GeSbTe (Pnna)

The starting structure is a guess, made by putting other elements into a known structure and scaling its cell.

Our DFT code relaxed the cell in r2SCAN+D3(BJ), with our DFT code's soft PAW datasets, plane waves to 500 eV, Gaussian smearing of 0.02 eV. A copy was also relaxed with rVV10 (our DFT code) and the machine-learned potential PET-MAD-S 1.6+D3(BJ).

Computing times, on virtual CPUs of a shared Intel Xeon server
Method | k-points | One run
r2SCAN+D3(BJ) (our DFT code) | 4×2×2 | 2.2 min on 2 CPUs
r2SCAN+D3(BJ) (VASP) | 4×2×2 | not given
rVV10 (our DFT code) | 4×2×2 | 1.9 min on 2 CPUs
r2SCAN+rVV10+SOC (our DFT code) | 4×2×2 | 59 s on 12 CPUs
MS1 (VASP) | 4×2×2 | not given
HSE06+D3(BJ) (our DFT code) | 2×1×1 | 83 s on 2 CPUs
HSE06+D3(BJ) (VASP) | 2×1×1 | not given
PET-MAD-S 1.6+D3(BJ) | n/a | under 1 s on 1 CPU
One run is the wall time to compute the 24-atom cell from scratch, at fixed geometry with those k-points, plus any analysis of its bands, orbitals and charges, which differs between methods. Semilocal runs correct the energies, forces and stresses of HSE06+D3(BJ) (our DFT code) and HSE06+D3(BJ) (VASP) for a coarse k-mesh, and a single run's time leaves them out.

Property | r2SCAN+D3(BJ) | rVV10 | PET-MAD-S 1.6+D3(BJ)
Formation energy (eV/atom) | −0.008 | 0.013 | −0.015
Bulk modulus (GPa) | n/a | 26 | 23
Shear modulus (GPa) | n/a | 9 | 12

At 0 K, rVV10 finds no imaginary vibration at the zone centre.

{"space_group": "Pnna (No. 52)", "abc_angstrom": [5.556, 11.083, 12.663], "angles": [90, 90, 90], "sites": [["Ge", "4c", 0.25, 0, 0.239], ["Ge", "4d", 0.2074, 0.25, 0.75], ["Sb", "8e", 0.4305, 0.0923, 0.6252], ["Te", "8e", 0.432, 0.153, 0.1079]]}

Ge has 2 Sb at 2.66 to 2.67 and 2 Te at 2.58 to 2.60 Å.